Relaxed surfaces of RbZnP (P63/mmc)

Miller indices refer to the conventional cell with roughly a = 4.1 Å, c = 10.8 Å. A slab's termination, or an adsorbate's site, needn't be the most stable one. Unless it was free, the lattice is the bulk crystal's, which may come from another functional.

A (0001) slab (4 P, 4 Rb and 4 Zn atoms), relaxed in r2SCAN:
12
Lattice="4.0828 0 0 0 7.0716 0 0 0 26.7531" pbc="T T F"
Rb 0 6.878 8.274
P 2.041 1.169 10.51
Zn 0 2.399 10.531
P 0 4.709 10.843
Zn 2.041 5.851 10.752
Rb 0 0.1 13.363
Rb 2.041 3.435 13.39
P 2.041 5.898 15.91
Zn 0 4.756 16.001
Zn 2.041 1.137 16.222
P 0 2.367 16.244
Rb 2.041 3.729 18.479

A (0001) slab (2 P, 2 Rb and 2 Zn atoms), relaxed in r2SCAN with the first 3 atoms held:
6
Lattice="4.0828 0 0 -2.0414 3.5358 0 0 0 24.0398" pbc="T T F"
P 2.041 1.179 10.663
Zn 0 2.357 10.663
Rb 0 0 13.377
Rb 0 0 8.064
P 0 2.357 15.875
Zn 2.041 1.179 16.154

A (11-24) slab (14 P, 14 Rb and 14 Zn atoms), relaxed in r2SCAN:
42
Lattice="7.0716 0 0 0 13.5818 0 0 0 25.6875" pbc="T T F"
Rb 6.956 4.323 7.443
Rb 0.116 11.114 7.443
P 5.888 1.13 7.927
P 1.183 7.921 7.927
Zn 0.832 0.56 8.549
Zn 6.24 7.351 8.549
Rb 3.467 3.104 9.398
Rb 3.604 9.895 9.398
Zn 2.153 6.515 9.5
Zn 4.919 13.306 9.5
P 4.544 6.429 9.631
P 2.528 13.22 9.631
P 1.1 5.183 11.126
P 5.971 11.974 11.126
Zn 5.822 5.214 11.173
Zn 1.249 12.004 11.173
Rb 6.99 1.939 11.383
Rb 0.081 8.73 11.383
Rb 3.536 0.654 12.844
Zn 2.293 4.05 12.844
P 4.629 4.05 12.844
Rb 3.536 7.445 12.844
P 2.443 10.841 12.844
Zn 4.779 10.841 12.844
Rb 6.99 6.161 14.305
Rb 0.081 12.952 14.305
Zn 5.822 2.886 14.514
Zn 1.249 9.677 14.514
P 1.1 2.916 14.561
P 5.971 9.707 14.561
P 4.544 1.67 16.056
P 2.528 8.461 16.056
Zn 2.153 1.585 16.187
Zn 4.919 8.376 16.187
Rb 3.467 4.996 16.289
Rb 3.604 11.787 16.289
Zn 6.24 0.748 17.138
Zn 0.832 7.539 17.138
P 1.183 0.179 17.76
P 5.888 6.97 17.76
Rb 6.956 3.776 18.244
Rb 0.116 10.567 18.244

A (11-23) slab (24 P, 24 Rb and 24 Zn atoms), relaxed in r2SCAN:
72
Lattice="12.9536 0 0 -3.8605 13.6061 0 0 0 26.5672" pbc="T T F"
Rb 8.634 6.176 7.756
Rb 4.627 1.457 7.888
P -1.478 8.145 8.034
P 1.205 1.557 8.361
Rb 7.132 12.927 8.406
Rb 2.174 4.727 8.819
Rb 0.561 10.678 8.823
Zn -1.126 6.221 8.993
Zn -2.595 13.084 9.046
P 6.209 4.17 9.121
P 4.351 11.042 9.13
Zn 5.204 5.974 9.86
Zn 3.27 12.786 9.881
Zn -2.381 8.88 10.018
Zn -0.217 2.199 10.094
P -2.911 11.236 10.219
P -0.906 4.474 10.336
Rb 7.126 9.295 10.418
Rb 9.108 2.604 10.458
Zn 3.545 9.792 10.916
Zn 5.449 3.015 11.007
P 6.009 0.663 11.09
P 4.149 7.46 11.102
Rb 0.732 7.611 11.482
Rb 2.664 0.899 11.667
P 11.926 0.86 11.851
Zn 8.725 12.212 11.896
Zn 10.708 5.422 12.014
P 10.098 7.681 11.971
Rb 7.288 5.691 12.481
Rb 5.295 12.49 12.508
P 2.288 10.531 12.763
P 4.318 3.765 12.9
Zn 3.579 5.97 12.853
Zn 1.622 12.76 12.866
Rb -1.272 10.655 13.217
Rb 0.714 3.888 13.35
Zn 10.774 1.783 13.702
Zn 8.817 8.573 13.714
P 8.078 10.778 13.667
P 10.108 4.012 13.804
Rb 7.101 2.053 14.059
Rb 5.108 8.852 14.087
P 2.298 6.862 14.597
Zn 1.687 9.121 14.553
P 4.33 0.077 14.717
Zn 3.67 2.331 14.671
Rb 0.639 0.038 14.901
Rb -1.29 6.932 15.085
P 10.247 0.274 15.477
P 8.246 7.083 15.465
Zn 6.946 11.528 15.561
Zn 8.85 4.751 15.651
Rb 5.27 5.248 16.149
Rb 3.288 11.939 16.109
P 0.348 10.069 16.231
P 2.353 3.307 16.348
Zn 1.823 5.663 16.55
Zn -0.341 12.344 16.473
Zn 9.126 1.757 16.686
Zn 7.192 8.569 16.707
P 8.045 3.501 17.437
P 6.187 10.373 17.446
Zn 2.037 1.459 17.521
Zn 0.568 8.322 17.574
Rb 11.834 3.865 17.745
Rb -2.732 9.816 17.749
Rb 5.264 1.616 18.161
P -1.763 12.986 18.206
P 0.92 6.398 18.533
Rb 7.768 13.086 18.68
Rb 3.762 8.367 18.812

A (11-22) slab (12 P, 12 Rb and 12 Zn atoms), relaxed in r2SCAN:
36
Lattice="7.0716 0 0 0 11.5956 0 0 0 27.364" pbc="T T F"
Rb 6.939 5.076 7.712
P 4.726 7.346 8.669
P 5.977 1.919 8.783
Rb 6.862 9.941 8.914
Rb 3.486 3.981 9.458
Zn 2.713 7.192 9.489
Zn 0.875 1.51 9.632
Zn 4.973 1.104 10.728
Zn 5.659 6.77 10.715
P 0.996 6.782 10.82
P 2.581 1.129 10.978
Rb 3.609 9.577 11.652
Rb 6.989 3.698 11.917
P 6.016 0.369 12.689
Zn 2.292 6.118 12.704
P 4.624 6.162 12.716
Zn 1.274 0.365 12.779
Rb 0.024 8.737 13.57
Rb 3.56 2.907 13.794
P 1.088 5.481 14.648
Zn 4.81 11.278 14.585
Zn 5.827 5.526 14.66
P 2.48 11.274 14.674
Rb 3.454 7.946 15.447
Rb 0.073 2.066 15.712
P 6.117 10.514 16.386
P 4.532 4.861 16.544
Zn 2.123 4.874 16.649
Zn 1.438 10.539 16.636
Zn 4.411 10.134 17.732
Zn 6.248 4.451 17.875
Rb 7.022 7.662 17.906
Rb 3.326 1.702 18.45
P 2.441 9.725 18.581
P 1.19 4.298 18.695
Rb 3.404 6.567 19.652

A (11-21) slab (24 P, 24 Rb and 24 Zn atoms), relaxed in r2SCAN:
72
Lattice="11.5956 0 0 -4.3126 13.4696 0 0 0 27.9372" pbc="T T F"
Rb 5.172 1.772 7.771
P 4.691 11.34 8.33
P 6.807 4.551 8.37
Rb 7.747 9.763 8.356
Rb 10.069 3.215 8.564
Rb 1.227 11.099 9.087
Zn 6.067 6.452 9.153
P -0.713 8.503 9.241
Zn 3.887 13.179 9.176
P 1.917 1.935 9.268
Rb 3.13 5.06 9.282
Zn -1.942 13.394 10.025
Zn -0.004 6.62 10.062
Zn 4.628 10.303 10.382
Zn 6.743 3.593 10.466
P 7.521 1.309 10.563
P 5.41 8.028 10.569
Rb 6.565 13.205 10.924
Rb 8.608 6.457 11.093
Zn -1.089 9.392 11.347
Zn 1.194 2.707 11.357
P -1.717 11.702 11.447
P 0.385 4.953 11.485
Rb 2.269 8.233 11.919
Rb 4.45 1.495 12.025
P 6.155 4.493 12.547
Zn 5.403 6.708 12.524
P 4.022 11.222 12.48
Zn 3.259 13.428 12.512
Rb 9.433 3.003 12.929
Rb 7.282 9.762 12.871
P 1.102 1.559 13.403
P -1.012 8.293 13.425
Zn -2.478 12.798 13.416
Zn -0.334 6.05 13.475
Rb 0.77 11.368 13.932
Rb 2.919 4.663 14.005
P 6.9 1.003 14.534
Zn 6.167 3.233 14.522
P 4.701 7.739 14.513
Zn 4.023 9.981 14.462
Rb 5.851 13.028 15.008
Rb 8.003 6.269 15.066
Zn 0.43 2.604 15.426
Zn -1.714 9.324 15.413
P -2.466 11.538 15.39
P -0.333 4.81 15.457
Rb 3.552 1.067 15.912
Rb 1.42 7.798 16.018
P 5.406 4.329 16.49
P 3.304 11.079 16.452
Zn 4.779 6.64 16.591
Zn 2.495 13.325 16.58
Rb 6.677 9.574 16.844
Rb 8.72 2.826 17.013
P 0.481 1.253 17.374
P -1.72 8.004 17.368
Zn -3.054 12.439 17.471
Zn -0.938 5.728 17.555
Zn 5.631 2.638 17.912
Zn 3.693 9.412 17.875
P 6.085 0.627 18.669
P 4.403 7.528 18.696
Rb 0.559 10.972 18.655
Zn -0.198 2.852 18.761
Zn -2.378 9.579 18.784
Rb 2.462 4.932 18.85
Rb 5.216 12.817 19.373
P -1.002 4.692 19.608
Rb 7.537 6.269 19.581
P -3.118 11.481 19.567
Rb 2.83 0.79 20.167

A (11-28) slab (20 P, 20 Rb and 20 Zn atoms), relaxed in r2SCAN:
60
Lattice="7.0716 0 0 0 19.6085 0 0 0 26.0689" pbc="T T F"
Rb 3.495 5.264 7.756
Rb 3.577 15.069 7.756
P 5.816 0.066 8.101
P 1.255 9.87 8.101
Zn 6.364 8.92 8.337
Zn 0.707 18.724 8.337
Rb 7.018 3.024 9.05
Zn 2.195 8.024 9.079
Rb 0.054 12.829 9.05
Zn 4.876 17.828 9.079
P 4.62 7.916 9.298
P 2.451 17.72 9.298
P 1.164 6.177 10.146
P 5.907 15.981 10.146
Rb 3.45 1.279 10.162
Zn 5.894 6.166 10.185
Rb 3.622 11.083 10.162
Zn 1.178 15.97 10.185
P 4.689 4.401 11.179
Zn 2.336 4.471 11.239
P 2.383 14.205 11.179
Zn 4.735 14.276 11.239
Rb 0.024 9.395 11.548
Rb 7.047 19.2 11.548
P 1.147 2.797 12.429
Zn 5.863 2.765 12.423
Zn 1.209 12.569 12.423
P 5.925 12.601 12.429
Rb 3.52 7.699 12.511
Rb 3.551 17.503 12.511
Zn 2.327 1.145 13.646
P 4.683 1.113 13.64
Rb 0.015 6.015 13.558
P 2.389 10.917 13.64
Zn 4.745 10.95 13.646
Rb 7.056 15.819 13.558
Rb 3.511 4.319 14.521
Rb 3.56 14.123 14.521
Zn 1.2 9.243 14.83
Zn 5.872 19.047 14.83
P 5.919 9.313 14.89
P 1.153 19.118 14.89
Rb 6.986 2.631 15.907
P 2.372 7.537 15.923
Zn 4.714 7.549 15.884
Rb 0.086 12.436 15.907
P 4.7 17.342 15.923
Zn 2.358 17.353 15.884
P 5.987 5.798 16.771
P 1.085 15.603 16.771
Rb 3.482 0.886 17.019
Zn 1.341 5.69 16.99
Rb 3.59 10.69 17.019
Zn 5.731 15.495 16.99
Zn 4.243 4.794 17.732
Zn 2.828 14.598 17.732
P 2.28 3.844 17.968
P 4.791 13.648 17.968
Rb 0.041 8.45 18.313
Rb 7.031 18.254 18.313
